Relaxed structures from a DFT study of one Na atom on free-standing graphene with a four-atom hole (one C and its three neighbours) whose 6 rim atoms each carry one H

They can include metastable forms and reference structures, such as a clean host or a free molecule. Learned potentials proposed many of the starting structures, and made any amorphous part.

A slab (C68H6Na, net moment 1 μB), relaxed in r2SCAN+rVV10:
75
Lattice="14.7285 0 0 -7.3642 12.7552 0 0 0 14" pbc="T T F"
H -6.151 11.405 5.404
H 6.133 11.551 5.82
C 8.599 10.439 5.88
C 7.361 9.819 6.129
C 6.126 10.513 6.12
C -4.914 9.882 6.306
C 7.369 8.453 6.537
C 4.92 9.924 6.546
C -3.692 10.629 6.508
H 0.407 1.62 6.574
C 9.827 8.484 6.604
C -3.689 12.063 6.649
C 4.918 0.012 6.75
C 6.135 7.779 6.723
C 8.602 7.771 6.666
C 4.906 8.499 6.727
C -2.468 9.93 6.676
C 2.509 0.066 6.767
C 2.502 1.459 6.83
C 1.298 2.171 6.821
C -3.678 7.796 6.789
C -2.453 8.507 6.775
C -1.229 10.638 6.774
C 3.708 10.651 6.84
C -1.222 12.056 6.777
C 7.37 0.01 6.87
C 4.926 1.429 6.863
C 7.369 1.426 6.929
C 6.148 2.136 6.925
C 3.722 2.159 6.9
C 7.367 5.671 6.913
C -3.683 6.385 6.944
C 6.139 6.375 6.887
C 8.594 6.371 6.859
C -1.229 7.802 6.91
C 1.228 7.804 6.94
C 3.682 7.803 6.889
C 0 8.511 6.9
C 2.457 8.515 6.883
C 0.003 9.93 6.857
C 2.478 9.941 6.873
C 1.234 10.64 6.896
C 1.234 12.059 6.917
H -5.811 12.339 6.86
C 9.819 0.014 7.045
C 8.585 2.137 7.018
C 3.696 3.566 6.978
C 6.141 3.552 6.967
C 8.588 3.553 7.025
C 4.919 4.268 6.981
C 7.365 4.258 6.977
C 2.458 5.681 7.049
C 4.913 5.679 6.968
C 9.818 5.676 6.961
C -1.231 6.389 7.048
C 1.227 6.385 7.029
C 3.685 6.389 6.982
C 9.807 1.431 7.109
C 1.231 3.545 7.054
C 2.464 4.268 7.051
C 9.809 4.267 7.063
C -2.459 5.68 7.066
C -0.004 5.668 7.113
C 3.703 12.071 7.114
C 11.027 3.567 7.198
C -0.008 4.253 7.227
C 12.255 4.274 7.224
C 11.005 2.158 7.268
C -1.256 3.556 7.431
C 12.194 0.054 7.496
C 12.201 1.458 7.561
H 5.781 12.315 7.644
C 13.373 2.205 7.785
H -0.497 1.685 8.178
Na 6.412 9.756 8.596

A slab (C68H6Na, net moment 1 μB), relaxed in r2SCAN+rVV10:
75
Lattice="14.7285 0 0 -7.3642 12.7552 0 0 0 14" pbc="T T F"
H -6.261 11.273 5.496
C 8.534 10.406 6.126
H 6.076 11.512 6.102
H -5.812 12.51 6.337
H 0.406 1.715 6.508
C 7.307 9.804 6.492
C -4.943 9.875 6.499
C 6.084 10.497 6.476
C 2.506 0.143 6.618
C -3.713 10.643 6.629
C -3.709 12.094 6.698
C 1.291 2.237 6.839
C 2.491 1.523 6.866
C 9.797 8.492 6.89
C -2.489 9.946 6.872
C 4.892 0.032 6.962
C 8.57 7.786 7.033
C -2.476 8.526 7.015
C 7.332 8.465 6.952
C 4.899 9.926 6.956
C -1.255 10.652 7.005
C -1.251 12.074 7.038
C 4.9 1.448 7.13
C 3.698 2.191 7.138
C -3.704 7.81 7.06
C -0.025 9.947 7.132
C 7.339 0.026 7.181
C 1.216 3.575 7.213
C 8.57 6.39 7.249
C 11.021 6.402 7.242
C -1.251 7.822 7.17
C 6.11 7.799 7.178
C -0.022 8.53 7.179
C 2.436 8.531 7.247
C 4.888 8.516 7.171
C 2.449 9.956 7.218
C 1.207 10.658 7.205
C 3.68 10.662 7.194
C 1.205 12.075 7.23
C 7.34 1.441 7.272
C 6.12 2.151 7.271
C 3.674 3.59 7.302
C 2.444 4.291 7.335
C -2.481 5.695 7.333
C 7.341 5.689 7.341
C 9.795 5.693 7.306
C -1.254 6.406 7.304
C 1.206 6.407 7.329
C 6.116 6.395 7.337
C 1.207 7.823 7.259
C 3.662 7.823 7.305
C 9.79 0.028 7.356
C 9.782 1.446 7.425
C 8.559 2.152 7.369
C 6.116 3.568 7.362
C 8.564 3.568 7.396
C -0.026 4.271 7.41
C 4.898 4.287 7.381
C 7.34 4.275 7.385
C 9.787 4.282 7.404
C -0.025 5.687 7.36
C 2.435 5.704 7.389
C 4.891 5.699 7.401
C 3.663 6.409 7.391
C 3.671 12.082 7.421
C 10.986 2.17 7.542
C 11.008 3.579 7.485
C 12.239 4.286 7.473
C -1.264 3.566 7.603
C 12.177 0.063 7.765
C 12.195 1.467 7.78
C 13.383 2.202 7.92
H 5.736 12.296 7.978
H -0.458 1.671 8.226
Na -5.517 11.285 8.504

A slab (C68H6Na, net moment 1 μB), relaxed in r2SCAN+rVV10:
75
Lattice="14.7285 0 0 -7.3642 12.7552 0 0 0 14" pbc="T T F"
H -6.27 11.261 5.503
C 8.529 10.402 6.143
H 6.072 11.505 6.111
H -5.799 12.521 6.274
H 0.41 1.724 6.471
C 7.303 9.8 6.513
C -4.946 9.874 6.516
C 6.08 10.492 6.491
C 2.511 0.148 6.586
C -3.715 10.642 6.637
C -3.708 12.095 6.693
C 2.493 1.526 6.846
C 1.293 2.241 6.815
C 9.794 8.492 6.911
C -2.491 9.945 6.886
C 4.891 0.031 6.972
C -2.479 8.526 7.031
C 7.329 8.463 6.978
C 4.896 9.923 6.973
C -1.257 10.651 7.021
C 4.899 1.447 7.143
C 3.697 2.19 7.142
C -3.706 7.809 7.079
C 8.568 7.786 7.059
C -0.028 9.946 7.148
C -1.253 12.073 7.056
C 7.336 0.025 7.203
C 1.216 3.576 7.203
C -1.254 7.821 7.183
C 6.108 7.798 7.206
C -0.025 8.529 7.193
C 4.885 8.514 7.194
C 2.446 9.954 7.235
C 1.204 10.657 7.222
C 3.677 10.66 7.208
C 1.202 12.073 7.249
C 7.337 1.44 7.296
C 6.118 2.149 7.295
C 3.673 3.588 7.315
C 2.442 4.29 7.341
C -2.483 5.694 7.344
C 9.793 5.692 7.329
C -1.256 6.404 7.313
C 1.203 6.406 7.339
C 8.568 6.39 7.277
C 11.019 6.401 7.26
C 1.204 7.822 7.273
C 3.659 7.821 7.327
C 2.433 8.53 7.266
C 9.788 0.026 7.372
C 9.78 1.444 7.442
C 8.557 2.151 7.393
C 6.114 3.567 7.389
C 8.562 3.567 7.421
C -0.027 4.27 7.403
C 4.895 4.286 7.405
C 7.338 4.274 7.414
C 9.785 4.281 7.425
C -0.027 5.685 7.363
C 2.432 5.702 7.402
C 4.888 5.697 7.428
C 7.339 5.688 7.371
C 3.66 6.408 7.413
C 6.114 6.394 7.367
C 3.668 12.08 7.432
C 11.007 3.577 7.496
C 12.238 4.284 7.478
C 10.985 2.168 7.552
C -1.265 3.564 7.596
C 12.177 0.061 7.768
C 12.195 1.464 7.779
C 13.385 2.198 7.907
H 5.736 12.295 7.977
H -0.452 1.665 8.201
Na -5.527 11.326 8.497
